Relaxed structures from a DFT study of Ag at the Σ9 (114)[1-10] symmetric tilt grain boundary in bcc Mo

They can include metastable forms and reference structures, such as a clean host or a free molecule. Learned potentials proposed many of the starting structures, and made any amorphous part.

A periodic cell (1 Ag and 143 Mo atoms), relaxed in r2SCAN with the first 20 atoms held:
144
Lattice="8.9117 0 0 0 9.4523 0 0 0 27.2938" pbc="T T T"
Mo 1.114 3.699 0.082
Mo 5.57 3.699 0.082
Mo 3.342 8.425 0.082
Mo 7.798 8.425 0.082
Mo 1.114 1.07 0.304
Mo 5.57 1.07 0.304
Mo 3.342 5.796 0.304
Mo 7.798 5.796 0.304
Mo 3.342 3.192 1.466
Mo 7.798 3.192 1.466
Mo 1.114 7.918 1.466
Mo 5.57 7.918 1.466
Mo 3.342 0.528 25.355
Mo 7.798 0.528 25.355
Mo 1.114 5.255 25.355
Mo 5.57 5.255 25.355
Mo 3.342 3.078 26.033
Mo 7.798 3.078 26.033
Mo 1.114 7.804 26.033
Mo 5.57 7.804 26.033
Mo 3.343 0.625 2.089
Mo 7.799 0.625 2.089
Mo 1.115 5.351 2.09
Mo 5.571 5.351 2.09
Mo 1.116 2.662 2.864
Mo 5.572 2.662 2.864
Mo 3.344 7.387 2.861
Mo 7.8 7.388 2.862
Mo 1.117 0.061 3.559
Mo 5.572 0.062 3.559
Mo 3.344 4.787 3.56
Mo 7.8 4.788 3.558
Mo 7.799 2.131 4.35
Mo 3.344 2.13 4.352
Mo 1.116 6.857 4.351
Mo 5.571 6.857 4.351
Mo 1.116 4.255 5.051
Mo 5.572 4.254 5.051
Mo 3.344 8.982 5.051
Mo 7.8 8.982 5.05
Mo 1.117 1.622 5.819
Mo 5.57 1.623 5.818
Mo 3.344 6.351 5.816
Mo 7.8 6.352 5.814
Mo 3.344 3.733 6.531
Mo 7.799 3.735 6.526
Mo 1.116 8.462 6.529
Mo 5.571 8.461 6.53
Mo 3.343 1.089 7.326
Mo 7.799 1.091 7.319
Mo 1.117 5.816 7.321
Mo 5.57 5.816 7.321
Mo 1.115 3.203 8.029
Mo 5.57 3.203 8.03
Mo 3.344 7.933 8.027
Mo 7.798 7.932 8.022
Mo 1.115 0.577 8.79
Mo 5.569 0.577 8.79
Mo 3.342 5.299 8.786
Mo 7.798 5.306 8.777
Mo 3.343 2.691 9.513
Mo 7.799 2.701 9.492
Mo 1.119 7.423 9.499
Mo 5.567 7.423 9.499
Mo 3.343 0.038 10.309
Mo 7.798 0.04 10.277
Mo 1.114 4.762 10.281
Mo 5.572 4.762 10.281
Mo 1.127 2.17 11.003
Mo 5.56 2.17 11.004
Mo 3.344 6.871 10.987
Mo 7.799 6.893 10.987
Mo 3.344 4.196 11.735
Mo 7.799 4.201 11.705
Mo 1.112 8.92 11.732
Mo 5.574 8.92 11.733
Mo 7.8 1.645 12.351
Mo 3.342 1.659 12.425
Mo 1.114 6.359 12.371
Mo 5.574 6.359 12.373
Mo 3.343 8.396 13.572
Mo 1.05 1.03 13.723
Mo 5.637 1.034 13.723
Mo 3.343 5.781 13.747
Mo 7.801 5.774 13.718
Mo 7.796 8.409 13.924
Mo 1.11 3.681 13.959
Mo 5.571 3.684 13.965
Ag 3.343 1.413 15.132
Mo 7.798 1.573 15.116
Mo 1.11 6.304 15.111
Mo 5.576 6.303 15.111
Mo 3.342 4.132 15.711
Mo 7.798 4.142 15.736
Mo 1.138 8.861 15.753
Mo 5.547 8.861 15.751
Mo 1.061 2.084 16.515
Mo 5.624 2.085 16.516
Mo 3.343 6.809 16.503
Mo 7.799 6.821 16.498
Mo 1.115 4.678 17.195
Mo 5.57 4.679 17.195
Mo 7.798 9.394 17.199
Mo 3.342 9.342 17.314
Mo 3.342 2.58 17.936
Mo 7.799 2.607 18.016
Mo 1.103 7.32 18.004
Mo 5.583 7.319 18.003
Mo 1.113 0.479 18.712
Mo 5.572 0.479 18.713
Mo 3.342 5.194 18.688
Mo 7.798 5.198 18.698
Mo 1.122 3.104 19.467
Mo 5.564 3.103 19.467
Mo 3.342 7.816 19.47
Mo 7.798 7.827 19.462
Mo 3.343 0.994 20.194
Mo 7.799 0.99 20.174
Mo 1.118 5.717 20.176
Mo 5.566 5.716 20.176
Mo 3.343 3.624 20.95
Mo 7.799 3.635 20.97
Mo 1.116 8.359 20.974
Mo 5.571 8.359 20.974
Mo 1.114 1.522 21.681
Mo 5.571 1.522 21.681
Mo 3.343 6.239 21.679
Mo 7.798 6.245 21.677
Mo 1.114 4.143 22.432
Mo 5.572 4.143 22.432
Mo 3.343 8.867 22.429
Mo 7.799 8.87 22.433
Mo 7.799 2.02 23.148
Mo 1.114 6.746 23.15
Mo 3.343 2.024 23.152
Mo 5.571 6.746 23.15
Mo 3.343 4.679 23.928
Mo 7.799 4.68 23.936
Mo 1.116 9.407 23.939
Mo 5.57 9.407 23.939
Mo 1.115 2.558 24.648
Mo 5.571 2.557 24.649
Mo 7.799 7.282 24.649
Mo 3.343 7.28 24.651

A periodic cell (144 Mo atoms), relaxed in r2SCAN with the first 20 atoms held:
144
Lattice="8.9117 0 0 0 9.4523 0 0 0 27.2938" pbc="T T T"
Mo 1.114 3.699 0.082
Mo 5.57 3.699 0.082
Mo 3.342 8.425 0.082
Mo 7.798 8.425 0.082
Mo 1.114 1.07 0.304
Mo 5.57 1.07 0.304
Mo 3.342 5.796 0.304
Mo 7.798 5.796 0.304
Mo 3.342 3.192 1.466
Mo 7.798 3.192 1.466
Mo 1.114 7.918 1.466
Mo 5.57 7.918 1.466
Mo 3.342 0.528 25.355
Mo 7.798 0.528 25.355
Mo 1.114 5.255 25.355
Mo 5.57 5.255 25.355
Mo 3.342 3.078 26.033
Mo 7.798 3.078 26.033
Mo 1.114 7.804 26.033
Mo 5.57 7.804 26.033
Mo 3.341 0.626 2.09
Mo 7.797 0.626 2.09
Mo 1.113 5.353 2.09
Mo 5.569 5.353 2.09
Mo 1.114 2.664 2.863
Mo 5.57 2.664 2.863
Mo 3.342 7.39 2.863
Mo 7.798 7.39 2.863
Mo 1.113 0.064 3.559
Mo 5.568 0.064 3.559
Mo 3.34 4.79 3.559
Mo 7.796 4.79 3.559
Mo 3.339 2.134 4.352
Mo 7.795 2.134 4.352
Mo 1.111 6.86 4.352
Mo 5.567 6.86 4.352
Mo 1.111 4.259 5.053
Mo 5.567 4.259 5.053
Mo 3.339 8.985 5.053
Mo 7.795 8.985 5.053
Mo 1.11 1.629 5.817
Mo 5.566 1.629 5.817
Mo 3.338 6.356 5.817
Mo 7.794 6.356 5.817
Mo 3.337 3.74 6.531
Mo 7.793 3.74 6.531
Mo 1.109 8.466 6.531
Mo 5.565 8.466 6.531
Mo 3.336 1.096 7.325
Mo 7.792 1.096 7.325
Mo 1.108 5.822 7.325
Mo 5.564 5.822 7.325
Mo 1.107 3.211 8.031
Mo 5.563 3.211 8.031
Mo 3.335 7.937 8.031
Mo 7.791 7.937 8.031
Mo 1.107 0.585 8.785
Mo 5.562 0.585 8.785
Mo 3.334 5.311 8.785
Mo 7.79 5.311 8.785
Mo 3.335 2.706 9.503
Mo 7.791 2.706 9.503
Mo 1.107 7.432 9.503
Mo 5.563 7.432 9.503
Mo 3.334 0.046 10.291
Mo 7.791 0.046 10.291
Mo 1.107 4.772 10.29
Mo 5.563 4.772 10.29
Mo 1.107 2.172 11.001
Mo 5.563 2.17 11.001
Mo 3.335 6.898 11.001
Mo 7.791 6.898 11.001
Mo 3.335 4.199 11.709
Mo 7.791 4.199 11.709
Mo 1.107 8.925 11.711
Mo 5.563 8.925 11.711
Mo 3.335 1.649 12.386
Mo 7.792 1.649 12.386
Mo 1.108 6.375 12.385
Mo 5.563 6.375 12.386
Mo 1.108 1.026 13.729
Mo 5.564 1.027 13.729
Mo 3.335 5.752 13.728
Mo 7.792 5.752 13.728
Mo 3.331 8.384 13.949
Mo 7.787 8.384 13.949
Mo 1.103 3.657 13.951
Mo 5.559 3.658 13.952
Mo 3.333 1.539 15.113
Mo 7.789 1.539 15.113
Mo 1.105 6.266 15.112
Mo 5.561 6.265 15.112
Mo 3.332 4.101 15.737
Mo 7.789 4.101 15.736
Mo 1.105 8.828 15.737
Mo 5.561 8.827 15.736
Mo 1.105 2.062 16.51
Mo 5.561 2.062 16.51
Mo 3.333 6.788 16.51
Mo 7.789 6.788 16.51
Mo 1.105 4.663 17.206
Mo 5.561 4.663 17.205
Mo 3.333 9.389 17.205
Mo 7.789 9.389 17.205
Mo 3.335 2.593 17.999
Mo 7.791 2.593 17.999
Mo 1.107 7.319 17.999
Mo 5.563 7.32 17.999
Mo 1.107 0.469 18.699
Mo 5.563 0.469 18.699
Mo 3.335 5.195 18.699
Mo 7.791 5.195 18.699
Mo 1.108 3.096 19.463
Mo 5.564 3.096 19.463
Mo 3.336 7.822 19.463
Mo 7.792 7.822 19.463
Mo 3.337 0.985 20.177
Mo 7.793 0.985 20.177
Mo 1.109 5.711 20.177
Mo 5.565 5.711 20.177
Mo 3.338 3.63 20.971
Mo 7.793 3.63 20.971
Mo 1.11 8.357 20.971
Mo 5.566 8.357 20.971
Mo 1.11 1.517 21.678
Mo 5.566 1.517 21.677
Mo 3.338 6.243 21.677
Mo 7.794 6.243 21.677
Mo 1.111 4.141 22.43
Mo 5.567 4.141 22.43
Mo 3.339 8.867 22.43
Mo 7.795 8.867 22.43
Mo 3.339 2.021 23.148
Mo 7.795 2.021 23.148
Mo 1.111 6.747 23.148
Mo 5.567 6.747 23.148
Mo 3.341 4.681 23.937
Mo 7.797 4.681 23.937
Mo 1.113 9.407 23.937
Mo 5.569 9.407 23.937
Mo 1.114 2.557 24.648
Mo 5.57 2.557 24.648
Mo 3.342 7.283 24.648
Mo 7.798 7.283 24.648

A slab (1 Ag and 144 Mo atoms), relaxed in r2SCAN with the first 20 atoms held:
145
Lattice="8.9117 0 0 0 9.4523 0 0 0 38.85" pbc="T T F"
Mo 3.34 0.533 18.124
Mo 7.796 0.533 18.124
Mo 1.112 5.259 18.124
Mo 5.568 5.259 18.124
Mo 3.34 3.082 18.81
Mo 7.796 3.082 18.81
Mo 1.112 7.808 18.81
Mo 5.568 7.808 18.81
Mo 1.112 3.729 20.151
Mo 5.568 3.729 20.151
Mo 3.34 8.455 20.151
Mo 7.796 8.455 20.151
Mo 1.112 1.107 20.379
Mo 5.568 1.107 20.379
Mo 3.34 5.833 20.379
Mo 7.796 5.833 20.379
Mo 3.34 3.213 21.536
Mo 7.796 3.213 21.536
Mo 1.112 7.939 21.536
Mo 5.568 7.939 21.536
Ag 7.796 2.922 5.376
Mo 1.094 1.101 6.476
Mo 5.585 1.102 6.476
Mo 3.34 5.748 6.496
Mo 7.796 5.7 6.493
Mo 1.121 3.526 7.116
Mo 5.557 3.527 7.117
Mo 3.339 8.25 7.137
Mo 7.795 8.227 7.152
Mo 3.339 1.504 7.747
Mo 7.795 1.48 7.783
Mo 1.116 6.211 7.761
Mo 5.562 6.212 7.761
Mo 5.563 8.851 8.45
Mo 3.34 4.141 8.463
Mo 7.796 4.146 8.473
Mo 1.117 8.851 8.451
Mo 1.114 2.074 9.291
Mo 5.565 2.074 9.292
Mo 3.339 6.801 9.28
Mo 7.795 6.804 9.271
Mo 1.113 4.682 10.006
Mo 5.564 4.682 10.006
Mo 3.338 9.406 9.999
Mo 7.795 9.402 10.012
Mo 3.339 2.567 10.747
Mo 1.113 7.298 10.746
Mo 5.567 7.298 10.746
Mo 7.795 2.564 10.753
Mo 1.113 0.454 11.468
Mo 5.566 0.454 11.468
Mo 3.34 5.182 11.478
Mo 7.796 5.179 11.474
Mo 3.34 7.816 12.244
Mo 7.796 7.814 12.242
Mo 1.112 3.086 12.251
Mo 5.568 3.086 12.251
Mo 3.339 0.989 12.96
Mo 7.795 0.989 12.963
Mo 1.112 5.715 12.962
Mo 5.566 5.714 12.962
Mo 3.34 3.626 13.725
Mo 7.795 3.627 13.726
Mo 1.111 8.352 13.724
Mo 5.568 8.352 13.724
Mo 1.112 1.515 14.446
Mo 5.568 1.515 14.445
Mo 3.34 6.242 14.449
Mo 7.796 6.242 14.449
Mo 1.113 4.141 15.204
Mo 5.568 4.141 15.204
Mo 3.341 8.866 15.204
Mo 7.796 8.865 15.204
Mo 3.341 2.019 15.926
Mo 7.797 2.018 15.927
Mo 1.113 6.745 15.926
Mo 5.568 6.746 15.926
Mo 3.341 4.676 16.702
Mo 7.797 4.676 16.702
Mo 1.113 9.402 16.704
Mo 5.569 9.402 16.703
Mo 1.113 2.556 17.424
Mo 5.569 2.556 17.424
Mo 3.341 7.282 17.425
Mo 7.797 7.282 17.425
Mo 3.34 0.647 22.167
Mo 7.796 0.647 22.167
Mo 1.112 5.373 22.167
Mo 5.568 5.373 22.167
Mo 1.113 2.684 22.932
Mo 5.569 2.684 22.931
Mo 3.341 7.41 22.932
Mo 7.797 7.41 22.932
Mo 1.113 0.083 23.63
Mo 5.568 0.083 23.63
Mo 3.34 4.809 23.63
Mo 7.796 4.809 23.63
Mo 3.339 2.154 24.423
Mo 7.795 2.154 24.423
Mo 1.111 6.88 24.423
Mo 5.567 6.88 24.423
Mo 1.111 4.277 25.135
Mo 5.567 4.277 25.135
Mo 3.339 9.003 25.135
Mo 7.795 9.004 25.135
Mo 1.111 1.646 25.885
Mo 5.567 1.646 25.885
Mo 3.339 6.372 25.885
Mo 7.795 6.372 25.885
Mo 3.339 3.755 26.596
Mo 7.795 3.755 26.596
Mo 1.111 8.482 26.596
Mo 5.567 8.482 26.596
Mo 3.338 1.113 27.388
Mo 7.794 1.113 27.388
Mo 1.111 5.839 27.388
Mo 5.566 5.839 27.388
Mo 1.11 3.229 28.105
Mo 5.566 3.229 28.105
Mo 3.338 7.955 28.105
Mo 7.794 7.955 28.105
Mo 1.109 0.616 28.847
Mo 5.565 0.616 28.847
Mo 3.337 5.342 28.847
Mo 7.793 5.342 28.847
Mo 3.338 2.734 29.561
Mo 7.794 2.734 29.561
Mo 1.11 7.461 29.561
Mo 5.566 7.461 29.561
Mo 3.338 0.068 30.401
Mo 7.794 0.068 30.401
Mo 1.11 4.795 30.401
Mo 5.566 4.795 30.401
Mo 1.11 2.154 31.093
Mo 5.566 2.154 31.093
Mo 3.338 6.88 31.093
Mo 7.794 6.88 31.093
Mo 3.337 4.171 31.713
Mo 7.793 4.171 31.713
Mo 1.109 8.897 31.713
Mo 5.565 8.897 31.713
Mo 3.338 1.713 32.356
Mo 7.794 1.713 32.356
Mo 1.11 6.439 32.356
Mo 5.566 6.439 32.356

A slab (1 Ag and 143 Mo atoms), relaxed in r2SCAN with the first 20 atoms held:
144
Lattice="8.9117 0 0 0 9.4523 0 0 0 38.85" pbc="T T F"
Mo 3.34 0.533 18.124
Mo 7.796 0.533 18.124
Mo 1.112 5.259 18.124
Mo 5.568 5.259 18.124
Mo 3.34 3.082 18.81
Mo 7.796 3.082 18.81
Mo 1.112 7.808 18.81
Mo 5.568 7.808 18.81
Mo 1.112 3.729 20.151
Mo 5.568 3.729 20.151
Mo 3.34 8.455 20.151
Mo 7.796 8.455 20.151
Mo 1.112 1.107 20.379
Mo 5.568 1.107 20.379
Mo 3.34 5.833 20.379
Mo 7.796 5.833 20.379
Mo 3.34 3.213 21.536
Mo 7.796 3.213 21.536
Mo 1.112 7.939 21.536
Mo 5.568 7.939 21.536
Mo 1.112 1.049 6.496
Mo 5.567 1.049 6.497
Mo 3.34 5.776 6.497
Mo 7.795 5.776 6.497
Mo 1.11 3.508 7.136
Mo 5.566 3.508 7.136
Mo 3.338 8.234 7.136
Mo 7.794 8.234 7.136
Mo 3.338 1.495 7.759
Mo 7.794 1.495 7.759
Mo 1.11 6.222 7.759
Mo 5.566 6.222 7.759
Mo 3.339 4.136 8.454
Mo 7.795 4.136 8.454
Mo 1.111 8.862 8.454
Mo 5.567 8.862 8.454
Mo 1.111 2.075 9.287
Mo 5.567 2.075 9.287
Mo 3.339 6.801 9.287
Mo 7.795 6.801 9.287
Mo 1.11 4.682 10.005
Mo 5.566 4.682 10.005
Mo 3.338 9.409 10.005
Mo 7.794 9.409 10.005
Mo 3.339 2.569 10.749
Mo 7.795 2.569 10.749
Mo 1.111 7.296 10.749
Mo 5.567 7.296 10.749
Mo 1.111 0.455 11.473
Mo 5.567 0.455 11.473
Mo 3.339 5.181 11.473
Mo 7.795 5.181 11.473
Mo 1.111 3.089 12.247
Mo 5.567 3.089 12.247
Mo 3.339 7.815 12.248
Mo 7.795 7.815 12.248
Mo 3.339 0.99 12.961
Mo 7.795 0.99 12.961
Mo 1.111 5.716 12.961
Mo 5.567 5.716 12.961
Mo 3.339 3.628 13.723
Mo 7.795 3.628 13.724
Mo 1.111 8.354 13.724
Mo 5.567 8.354 13.724
Mo 1.112 1.516 14.447
Mo 5.567 1.516 14.447
Mo 3.34 6.242 14.447
Mo 7.795 6.243 14.447
Mo 1.112 4.141 15.204
Mo 5.568 4.141 15.204
Mo 3.34 8.867 15.204
Mo 7.796 8.867 15.204
Mo 3.341 2.019 15.926
Mo 7.796 2.019 15.926
Mo 1.113 6.746 15.926
Mo 5.569 6.746 15.926
Mo 3.341 4.676 16.702
Mo 7.797 4.676 16.703
Mo 1.113 9.402 16.703
Mo 5.569 9.402 16.703
Mo 1.113 2.556 17.425
Mo 5.569 2.556 17.425
Mo 3.341 7.282 17.423
Mo 7.797 7.282 17.424
Mo 3.34 0.648 22.169
Mo 7.796 0.649 22.166
Mo 1.113 5.374 22.163
Mo 5.567 5.374 22.163
Mo 1.113 2.687 22.933
Mo 5.569 2.687 22.933
Mo 3.341 7.412 22.926
Mo 7.797 7.411 22.93
Mo 1.113 0.086 23.628
Mo 5.567 0.086 23.627
Mo 3.34 4.811 23.639
Mo 7.796 4.811 23.636
Mo 3.339 2.157 24.423
Mo 7.795 2.155 24.423
Mo 1.11 6.882 24.421
Mo 5.567 6.883 24.421
Mo 1.109 4.281 25.129
Mo 5.569 4.281 25.13
Mo 3.339 9.005 25.138
Mo 7.795 9.009 25.131
Mo 1.109 1.651 25.884
Mo 5.568 1.651 25.884
Mo 3.339 6.374 25.873
Mo 7.795 6.379 25.885
Mo 3.339 3.749 26.617
Mo 7.795 3.758 26.607
Mo 1.113 8.49 26.598
Mo 5.564 8.491 26.597
Mo 3.338 1.119 27.392
Mo 7.794 1.122 27.39
Mo 1.113 5.845 27.383
Mo 5.565 5.846 27.383
Mo 1.12 3.237 28.096
Mo 5.556 3.237 28.096
Mo 3.337 7.958 28.106
Mo 7.794 7.959 28.101
Mo 3.338 5.359 28.833
Mo 1.107 0.635 28.852
Mo 5.568 0.634 28.852
Mo 7.793 5.346 28.854
Mo 3.338 2.735 29.629
Mo 7.794 2.738 29.567
Mo 1.107 7.465 29.555
Mo 5.571 7.465 29.555
Mo 3.338 0.016 30.348
Mo 7.794 0.06 30.399
Mo 1.119 4.817 30.399
Mo 5.558 4.816 30.399
Mo 1.039 2.156 31.056
Mo 5.638 2.157 31.056
Mo 3.339 6.867 31.095
Mo 7.794 6.921 31.096
Mo 3.337 4.229 31.645
Mo 7.794 4.196 31.714
Mo 1.138 8.93 31.709
Mo 5.539 8.93 31.71
Mo 1.105 6.462 32.345
Mo 5.574 6.466 32.345
Mo 7.794 1.752 32.365
Ag 3.34 1.453 32.675

A slab (1 Ag and 144 Mo atoms), relaxed in r2SCAN with the first 20 atoms held:
145
Lattice="8.9117 0 0 0 9.4523 0 0 0 38.85" pbc="T T F"
Mo 3.34 0.533 18.124
Mo 7.796 0.533 18.124
Mo 1.112 5.259 18.124
Mo 5.568 5.259 18.124
Mo 3.34 3.082 18.81
Mo 7.796 3.082 18.81
Mo 1.112 7.808 18.81
Mo 5.568 7.808 18.81
Mo 1.112 3.729 20.151
Mo 5.568 3.729 20.151
Mo 3.34 8.455 20.151
Mo 7.796 8.455 20.151
Mo 1.112 1.107 20.379
Mo 5.568 1.107 20.379
Mo 3.34 5.833 20.379
Mo 7.796 5.833 20.379
Mo 3.34 3.213 21.536
Mo 7.796 3.213 21.536
Mo 1.112 7.939 21.536
Mo 5.568 7.939 21.536
Mo 1.112 1.05 6.497
Mo 5.568 1.05 6.497
Mo 3.34 5.776 6.497
Mo 7.796 5.776 6.497
Mo 1.11 3.508 7.136
Mo 5.566 3.508 7.136
Mo 3.338 8.234 7.136
Mo 7.794 8.234 7.136
Mo 3.338 1.495 7.759
Mo 7.794 1.495 7.759
Mo 1.11 6.221 7.759
Mo 5.566 6.221 7.759
Mo 3.339 4.136 8.454
Mo 7.795 4.136 8.454
Mo 1.111 8.862 8.454
Mo 5.567 8.862 8.454
Mo 1.111 2.075 9.287
Mo 5.567 2.075 9.287
Mo 3.339 6.801 9.287
Mo 7.795 6.801 9.287
Mo 1.11 4.682 10.005
Mo 5.566 4.682 10.005
Mo 3.338 9.409 10.005
Mo 7.794 9.409 10.005
Mo 3.339 2.569 10.749
Mo 7.795 2.569 10.749
Mo 1.111 7.295 10.749
Mo 5.567 7.295 10.749
Mo 1.111 0.455 11.473
Mo 5.567 0.455 11.473
Mo 3.339 5.181 11.473
Mo 7.795 5.181 11.473
Mo 1.112 3.088 12.248
Mo 5.567 3.088 12.248
Mo 3.34 7.815 12.248
Mo 7.795 7.815 12.248
Mo 3.339 0.99 12.961
Mo 7.795 0.99 12.961
Mo 1.111 5.716 12.961
Mo 5.567 5.716 12.961
Mo 3.34 3.628 13.724
Mo 7.795 3.628 13.724
Mo 1.111 8.354 13.724
Mo 5.567 8.354 13.724
Mo 1.112 1.516 14.447
Mo 5.568 1.516 14.447
Mo 3.34 6.242 14.447
Mo 7.795 6.242 14.447
Mo 1.112 4.14 15.204
Mo 5.568 4.14 15.204
Mo 3.34 8.867 15.204
Mo 7.796 8.867 15.204
Mo 3.341 2.019 15.926
Mo 7.796 2.019 15.926
Mo 1.113 6.745 15.926
Mo 5.569 6.745 15.926
Mo 3.341 4.676 16.703
Mo 7.797 4.676 16.703
Mo 1.113 9.402 16.703
Mo 5.569 9.402 16.703
Mo 1.113 2.556 17.424
Mo 5.569 2.556 17.424
Mo 3.341 7.282 17.424
Mo 7.797 7.282 17.424
Mo 3.34 0.648 22.167
Mo 7.796 0.648 22.167
Mo 1.112 5.373 22.166
Mo 5.568 5.374 22.166
Mo 1.113 2.685 22.933
Mo 5.569 2.685 22.931
Mo 3.34 7.411 22.931
Mo 7.798 7.411 22.931
Mo 1.113 0.084 23.63
Mo 5.569 0.084 23.628
Mo 3.341 4.81 23.629
Mo 7.796 4.81 23.629
Mo 3.339 2.154 24.424
Mo 7.795 2.154 24.424
Mo 1.111 6.881 24.424
Mo 5.567 6.881 24.422
Mo 1.111 4.277 25.134
Mo 5.567 4.278 25.131
Mo 3.339 9.005 25.134
Mo 7.796 9.005 25.134
Mo 1.111 1.646 25.888
Mo 5.567 1.647 25.882
Mo 3.338 6.373 25.883
Mo 7.795 6.373 25.883
Mo 3.339 3.756 26.597
Mo 7.795 3.757 26.597
Mo 1.111 8.485 26.597
Mo 5.567 8.484 26.594
Mo 3.336 1.115 27.391
Mo 7.798 1.115 27.391
Mo 1.111 5.84 27.392
Mo 5.567 5.841 27.386
Mo 1.111 3.229 28.116
Mo 5.566 3.232 28.098
Mo 3.337 7.957 28.103
Mo 7.795 7.957 28.103
Mo 5.565 0.619 28.837
Mo 3.338 5.345 28.846
Mo 7.793 5.345 28.847
Mo 1.11 0.617 28.86
Mo 3.336 2.74 29.564
Mo 7.798 2.74 29.564
Mo 1.111 7.455 29.55
Mo 5.566 7.466 29.556
Mo 3.338 0.072 30.407
Mo 7.795 0.072 30.407
Mo 1.111 4.795 30.402
Mo 5.566 4.803 30.393
Mo 1.111 2.177 31.115
Mo 5.566 2.172 31.071
Mo 3.34 6.886 31.088
Mo 7.793 6.886 31.089
Mo 3.35 4.184 31.715
Mo 7.781 4.183 31.715
Mo 5.565 8.907 31.705
Mo 1.11 8.853 31.755
Mo 3.379 1.73 32.355
Mo 7.752 1.729 32.354
Mo 1.111 6.461 32.371
Mo 5.566 6.459 32.357
Ag 1.109 1.149 33.932

A slab (1 Ag and 143 Mo atoms), relaxed in r2SCAN with the first 20 atoms held:
144
Lattice="8.9117 0 0 0 9.4523 0 0 0 38.85" pbc="T T F"
Mo 3.34 0.533 18.124
Mo 7.796 0.533 18.124
Mo 1.112 5.259 18.124
Mo 5.568 5.259 18.124
Mo 3.34 3.082 18.81
Mo 7.796 3.082 18.81
Mo 1.112 7.808 18.81
Mo 5.568 7.808 18.81
Mo 1.112 3.729 20.151
Mo 5.568 3.729 20.151
Mo 3.34 8.455 20.151
Mo 7.796 8.455 20.151
Mo 1.112 1.107 20.379
Mo 5.568 1.107 20.379
Mo 3.34 5.833 20.379
Mo 7.796 5.833 20.379
Mo 3.34 3.213 21.536
Mo 7.796 3.213 21.536
Mo 1.112 7.939 21.536
Mo 5.568 7.939 21.536
Mo 1.114 0.575 6.499
Mo 5.568 0.998 6.508
Mo 3.322 5.774 6.517
Mo 7.815 5.775 6.516
Ag 1.112 3.48 6.791
Mo 3.322 8.272 7.127
Mo 7.813 8.272 7.128
Mo 5.568 3.46 7.16
Mo 5.567 6.232 7.737
Mo 3.285 1.476 7.756
Mo 7.849 1.474 7.756
Mo 1.111 6.242 7.779
Mo 3.365 4.168 8.475
Mo 7.771 4.168 8.474
Mo 5.567 8.873 8.465
Mo 1.112 8.825 8.553
Mo 1.112 2.069 9.265
Mo 5.567 2.064 9.261
Mo 3.343 6.789 9.303
Mo 7.791 6.789 9.303
Mo 1.111 4.654 9.975
Mo 5.567 4.675 9.986
Mo 3.354 9.413 10.006
Mo 7.78 9.413 10.006
Mo 3.336 2.571 10.748
Mo 7.8 2.572 10.748
Mo 5.567 7.29 10.747
Mo 1.113 7.282 10.777
Mo 1.112 0.46 11.479
Mo 5.568 0.455 11.484
Mo 3.338 5.175 11.478
Mo 7.798 5.177 11.478
Mo 1.111 3.087 12.245
Mo 5.568 3.085 12.23
Mo 3.338 7.815 12.26
Mo 7.798 7.815 12.259
Mo 1.112 5.71 12.946
Mo 5.567 5.713 12.95
Mo 3.34 0.993 12.958
Mo 7.795 0.993 12.959
Mo 3.338 3.628 13.727
Mo 7.798 3.628 13.727
Mo 1.112 8.35 13.736
Mo 5.568 8.354 13.724
Mo 1.112 1.515 14.444
Mo 5.568 1.516 14.451
Mo 3.344 6.24 14.451
Mo 7.793 6.24 14.451
Mo 1.113 4.139 15.204
Mo 5.569 4.134 15.202
Mo 3.341 8.867 15.209
Mo 7.795 8.867 15.209
Mo 3.34 2.017 15.926
Mo 7.797 2.017 15.927
Mo 1.113 6.744 15.92
Mo 5.569 6.742 15.923
Mo 3.341 4.676 16.705
Mo 7.796 4.676 16.705
Mo 1.113 9.402 16.706
Mo 5.569 9.399 16.702
Mo 1.113 2.556 17.422
Mo 5.569 2.555 17.426
Mo 3.341 7.281 17.426
Mo 7.798 7.281 17.425
Mo 3.34 0.647 22.167
Mo 7.796 0.647 22.167
Mo 1.112 5.373 22.167
Mo 5.568 5.373 22.167
Mo 1.113 2.684 22.931
Mo 5.569 2.684 22.931
Mo 3.341 7.41 22.932
Mo 7.797 7.41 22.932
Mo 1.113 0.084 23.63
Mo 5.569 0.084 23.63
Mo 3.341 4.81 23.63
Mo 7.796 4.81 23.63
Mo 3.339 2.155 24.423
Mo 7.795 2.155 24.423
Mo 1.111 6.881 24.423
Mo 5.567 6.881 24.423
Mo 1.111 4.278 25.135
Mo 5.567 4.278 25.135
Mo 3.34 9.005 25.135
Mo 7.795 9.005 25.135
Mo 1.111 1.647 25.885
Mo 5.567 1.647 25.885
Mo 3.339 6.373 25.885
Mo 7.795 6.373 25.885
Mo 3.339 3.757 26.596
Mo 7.795 3.757 26.596
Mo 1.111 8.483 26.596
Mo 5.567 8.483 26.596
Mo 3.339 1.114 27.388
Mo 7.795 1.114 27.388
Mo 1.111 5.84 27.388
Mo 5.567 5.84 27.388
Mo 1.111 3.23 28.104
Mo 5.566 3.23 28.105
Mo 3.338 7.956 28.105
Mo 7.794 7.956 28.105
Mo 1.11 0.618 28.847
Mo 5.566 0.618 28.847
Mo 3.338 5.344 28.847
Mo 7.793 5.344 28.847
Mo 3.339 2.736 29.561
Mo 7.795 2.736 29.561
Mo 1.111 7.462 29.561
Mo 5.567 7.462 29.561
Mo 3.339 0.07 30.401
Mo 7.795 0.07 30.401
Mo 1.111 4.796 30.401
Mo 5.567 4.796 30.401
Mo 1.111 2.156 31.093
Mo 5.566 2.156 31.093
Mo 3.338 6.882 31.093
Mo 7.794 6.882 31.094
Mo 3.338 4.173 31.713
Mo 7.793 4.173 31.713
Mo 1.11 8.899 31.713
Mo 5.565 8.899 31.712
Mo 3.339 1.715 32.356
Mo 7.794 1.715 32.356
Mo 1.111 6.441 32.356
Mo 5.566 6.441 32.356
